Relaxed crystal structures

KZr2N2Se2 (R-3m), relaxed in r2SCAN:
{"group": "R-3m", "cell": {"a": 3.668, "c": 34.301}, "sites": [["K", "3a", 0, 0, 0], ["Zr", "6c", 0, 0, 0.2049], ["N", "6c", 0, 0, 0.1414], ["Se", "6c", 0, 0, 0.4038]]}

NiZr2N2Se2 (R-3m), relaxed in r2SCAN:
{"group": "R-3m", "cell": {"a": 3.663, "c": 28.312}, "sites": [["Ni", "3a", 0, 0, 0], ["Zr", "6c", 0, 0, 0.121], ["N", "6c", 0, 0, 0.1975], ["Se", "6c", 0, 0, 0.3822]]}

RhZr2N2Se2 (R-3m), relaxed in r2SCAN:
{"group": "R-3m", "cell": {"a": 3.695, "c": 28.158}, "sites": [["Rh", "3a", 0, 0, 0], ["Zr", "6c", 0, 0, 0.1214], ["N", "6c", 0, 0, 0.1978], ["Se", "6c", 0, 0, 0.3823]]}

CuZr2N2S2 (R3m), relaxed in r2SCAN:
{"group": "R3m", "cell": {"a": 3.614, "c": 28.893}, "sites": [["Cu", "3a", 0, 0, 0.6904], ["Zr", "3a", 0, 0, 0.1288], ["Zr", "3a", 0, 0, 0.8875], ["N", "3a", 0, 0, 0.2018], ["N", "3a", 0, 0, 0.8083], ["S", "3a", 0, 0, 0.3895], ["S", "3a", 0, 0, 0.6141]]}

Zr3As2N2 (P-3m1), relaxed in PBEsol:
{"group": "P-3m1", "cell": {"a": 3.327, "c": 11.121}, "sites": [["Zr", "1a", 0, 0, 0], ["N", "2d", "1/3", "2/3", 0.1158], ["Zr", "2d", "2/3", "1/3", 0.2253], ["As", "2c", 0, 0, 0.3954]]}

Zr3Pd2N2 (R-3m), relaxed in PBEsol:
{"group": "R-3m", "cell": {"a": 3.172, "c": 34.702}, "sites": [["Zr", "3a", 0, 0, 0], ["N", "6c", 0, 0, 0.7054], ["Zr", "6c", 0, 0, 0.4093], ["Pd", "6c", 0, 0, 0.1358]]}

CoZr2N2Se2 (R-3m), relaxed in r2SCAN:
{"group": "R-3m", "cell": {"a": 3.668, "c": 28.692}, "sites": [["Co", "3a", 0, 0, 0], ["Zr", "6c", 0, 0, 0.1217], ["N", "6c", 0, 0, 0.1971], ["Se", "6c", 0, 0, 0.384]]}

Ni3Zr8N8S8 (R-3m), relaxed in r2SCAN:
{"group": "R-3m", "cell": {"a": 7.173, "c": 27.106}, "sites": [["Ni", "9e", 0.5, 0, 0], ["Zr", "6c", 0, 0, 0.1136], ["Zr", "18h", 0.5032, 0.4968, 0.1186], ["N", "6c", 0, 0, 0.1946], ["N", "18h", 0.4988, 0.5012, 0.2003], ["S", "6c", 0, 0, 0.3782], ["S", "18h", 0.4964, 0.5036, 0.3817]]}

Ni3Zr8IrN8Se8 (R-3m), relaxed in r2SCAN:
{"group": "R-3m", "cell": {"a": 7.351, "c": 28.232}, "sites": [["Ir", "3a", 0, 0, 0], ["Ni", "9e", 0.5, 0, 0], ["Zr", "6c", 0, 0, 0.1232], ["Zr", "18h", 0.4981, 0.5019, 0.121], ["N", "6c", 0, 0, 0.2003], ["N", "18h", 0.5012, 0.4988, 0.1971], ["Se", "6c", 0, 0, 0.3841], ["Se", "18h", 0.4998, 0.5002, 0.3807]]}

CuZr2N2S2 (P2/m), relaxed in r2SCAN:
{"group": "P2/m", "cell": {"a": 6.278, "b": 3.607, "c": 9.757, "beta": 100.74}, "sites": [["Cu", "2m", 0.7149, 0, 0.0665], ["S", "2m", 0.4051, 0, 0.1667], ["S", "2n", 0.8999, 0.5, 0.162], ["Zr", "2m", 0.1277, 0, 0.3639], ["Zr", "2n", 0.626, 0.5, 0.3593], ["N", "2m", 0.8081, 0, 0.41], ["N", "2n", 0.3072, 0.5, 0.4103]]}

Cu3Zr8N8S6 (R-3m), relaxed in r2SCAN:
{"group": "R-3m", "cell": {"a": 7.261, "c": 48.427}, "sites": [["Cu", "18h", 0.5033, 0.4967, 0.6815], ["S", "6c", 0, 0, 0.3668], ["S", "18h", 0.4986, 0.5014, 0.367], ["Zr", "6c", 0, 0, 0.0727], ["Zr", "18h", 0.5, 0.5, 0.0734], ["N", "6c", 0, 0, 0.118], ["N", "18h", 0.5001, 0.4999, 0.1182], ["N", "6c", 0, 0, 0.7493], ["N", "18h", 0.5002, 0.4998, 0.7492], ["Zr", "6c", 0, 0, 0.7941], ["Zr", "18h", 0.4997, 0.5003, 0.794], ["S", "3b", 0, 0, 0.5], ["S", "9d", 0.5, 0, 0.5]]}

CuZr2N2S2 (P2/m), relaxed in PBEsol:
{"group": "P2/m", "cell": {"a": 6.216, "b": 3.584, "c": 9.651, "beta": 101.04}, "sites": [["Cu", "2m", 0.7108, 0, 0.0701], ["S", "2m", 0.3992, 0, 0.1657], ["S", "2n", 0.9026, 0.5, 0.1608], ["Zr", "2m", 0.1258, 0, 0.3626], ["Zr", "2n", 0.6248, 0.5, 0.3584], ["N", "2m", 0.8066, 0, 0.4094], ["N", "2n", 0.3066, 0.5, 0.4098]]}

CuZr2N2S2 (P2/m), no spin, relaxed in r2SCAN:
{"group": "P2/m", "cell": {"a": 6.277, "b": 3.607, "c": 9.759, "beta": 100.74}, "sites": [["Cu", "2m", 0.7149, 0, 0.0665], ["S", "2m", 0.4051, 0, 0.1667], ["S", "2n", 0.8997, 0.5, 0.162], ["Zr", "2m", 0.1278, 0, 0.364], ["Zr", "2n", 0.626, 0.5, 0.3593], ["N", "2m", 0.8081, 0, 0.4099], ["N", "2n", 0.3073, 0.5, 0.4103]]}

CuZr8N8S5 (P2/m), relaxed in r2SCAN:
{"group": "P2/m", "cell": {"a": 6.268, "b": 3.614, "c": 28.948, "beta": 93.62}, "sites": [["Cu", "2m", 0.7012, 0, 0.022], ["S", "2m", 0.3714, 0, 0.0553], ["S", "2n", 0.868, 0.5, 0.0535], ["Zr", "2m", 0.0556, 0, 0.1202], ["Zr", "2n", 0.5563, 0.5, 0.1189], ["N", "2m", 0.728, 0, 0.1358], ["N", "2n", 0.2261, 0.5, 0.1358], ["N", "2m", 0.0781, 0, 0.1959], ["N", "2n", 0.5774, 0.5, 0.1957], ["Zr", "2m", 0.7481, 0, 0.211], ["Zr", "2n", 0.2497, 0.5, 0.2111], ["S", "2m", 0.4349, 0, 0.2772], ["S", "2n", 0.9349, 0.5, 0.2772], ["Zr", "2m", 0.7875, 0, 0.343], ["Zr", "2n", 0.2874, 0.5, 0.343], ["N", "2m", 0.1252, 0, 0.3584], ["N", "2n", 0.6252, 0.5, 0.3584], ["N", "2m", 0.8096, 0, 0.4185], ["N", "2n", 0.3096, 0.5, 0.4185], ["Zr", "2m", 0.1473, 0, 0.434], ["Zr", "2n", 0.6473, 0.5, 0.434], ["S", "1g", 0.5, 0, 0.5], ["S", "1f", 0, 0.5, 0.5]]}

CuZr2N2Se2 (P2/m), relaxed in PBEsol:
{"group": "P2/m", "cell": {"a": 6.27, "b": 3.607, "c": 10.207, "beta": 101.19}, "sites": [["Cu", "2m", 0.6946, 0, 0.0705], ["Se", "2m", 0.381, 0, 0.1685], ["Se", "2n", 0.9126, 0.5, 0.1637], ["Zr", "2m", 0.1272, 0, 0.3735], ["Zr", "2n", 0.6249, 0.5, 0.3666], ["N", "2m", 0.8057, 0, 0.4113], ["N", "2n", 0.3071, 0.5, 0.4153]]}

CuZr8N8S5 (P3m1), relaxed in r2SCAN:
{"group": "P3m1", "cell": {"a": 3.617, "c": 57.672}, "sites": [["S", "1b", "1/3", "2/3", 0], ["Zr", "1a", 0, 0, 0.0341], ["N", "1c", "2/3", "1/3", 0.0418], ["N", "1a", 0, 0, 0.0718], ["Zr", "1c", "2/3", "1/3", 0.0796], ["S", "1b", "1/3", "2/3", 0.1125], ["Zr", "1c", "2/3", "1/3", 0.1457], ["N", "1a", 0, 0, 0.1533], ["N", "1c", "2/3", "1/3", 0.1835], ["Zr", "1a", 0, 0, 0.1913], ["S", "1b", "1/3", "2/3", 0.2241], ["Zr", "1a", 0, 0, 0.2573], ["N", "1c", "2/3", "1/3", 0.2649], ["N", "1a", 0, 0, 0.2951], ["Zr", "1c", "2/3", "1/3", 0.3029], ["S", "1b", "1/3", "2/3", 0.3357], ["Zr", "1c", "2/3", "1/3", 0.3689], ["N", "1a", 0, 0, 0.3765], ["N", "1c", "2/3", "1/3", 0.4067], ["Zr", "1a", 0, 0, 0.4145], ["S", "1b", "1/3", "2/3", 0.4473], ["Zr", "1a", 0, 0, 0.4805], ["N", "1c", "2/3", "1/3", 0.4881], ["N", "1a", 0, 0, 0.5183], ["Zr", "1c", "2/3", "1/3", 0.5261], ["S", "1b", "1/3", "2/3", 0.5589], ["Zr", "1c", "2/3", "1/3", 0.5921], ["N", "1a", 0, 0, 0.5997], ["N", "1c", "2/3", "1/3", 0.6299], ["Zr", "1a", 0, 0, 0.6377], ["S", "1b", "1/3", "2/3", 0.6705], ["Zr", "1a", 0, 0, 0.7038], ["N", "1c", "2/3", "1/3", 0.7113], ["N", "1a", 0, 0, 0.7415], ["Zr", "1c", "2/3", "1/3", 0.7494], ["S", "1b", "1/3", "2/3", 0.782], ["Zr", "1c", "2/3", "1/3", 0.8156], ["N", "1a", 0, 0, 0.8229], ["N", "1c", "2/3", "1/3", 0.853], ["Zr", "1a", 0, 0, 0.8618], ["S", "1b", "1/3", "2/3", 0.8926], ["Cu", "1b", "1/3", "2/3", 0.9309], ["S", "1c", "2/3", "1/3", 0.9453], ["Cu", "1c", "2/3", "1/3", 0.9834]]}

CuZr8N8S5 (R3m), relaxed in r2SCAN:
{"group": "R3m", "cell": {"a": 3.63, "c": 170.097}, "sites": [["S", "3a", 0, 0, 0.6662], ["Zr", "3a", 0, 0, 0.0099], ["N", "3a", 0, 0, 0.346], ["N", "3a", 0, 0, 0.0229], ["Zr", "3a", 0, 0, 0.3588], ["S", "3a", 0, 0, 0.7034], ["Zr", "3a", 0, 0, 0.3812], ["N", "3a", 0, 0, 0.0504], ["N", "3a", 0, 0, 0.394], ["Zr", "3a", 0, 0, 0.0632], ["S", "3a", 0, 0, 0.7411], ["Zr", "3a", 0, 0, 0.0856], ["N", "3a", 0, 0, 0.4215], ["N", "3a", 0, 0, 0.0984], ["Zr", "3a", 0, 0, 0.4343], ["S", "3a", 0, 0, 0.7788], ["Zr", "3a", 0, 0, 0.4566], ["N", "3a", 0, 0, 0.1259], ["N", "3a", 0, 0, 0.4695], ["Zr", "3a", 0, 0, 0.1387], ["S", "3a", 0, 0, 0.8166], ["Zr", "3a", 0, 0, 0.161], ["N", "3a", 0, 0, 0.497], ["N", "3a", 0, 0, 0.1739], ["Zr", "3a", 0, 0, 0.5097], ["S", "3a", 0, 0, 0.8543], ["Zr", "3a", 0, 0, 0.5321], ["N", "3a", 0, 0, 0.2014], ["N", "3a", 0, 0, 0.5449], ["Zr", "3a", 0, 0, 0.2141], ["S", "3a", 0, 0, 0.8921], ["Zr", "3a", 0, 0, 0.2365], ["N", "3a", 0, 0, 0.5725], ["N", "3a", 0, 0, 0.2494], ["Zr", "3a", 0, 0, 0.5852], ["S", "3a", 0, 0, 0.9298], ["Zr", "3a", 0, 0, 0.6075], ["N", "3a", 0, 0, 0.2769], ["N", "3a", 0, 0, 0.6205], ["Zr", "3a", 0, 0, 0.2895], ["S", "3a", 0, 0, 0.9679], ["Cu", "3a", 0, 0, 0.6393], ["Cu", "3a", 0, 0, 0.9826], ["S", "3a", 0, 0, 0.6537]]}
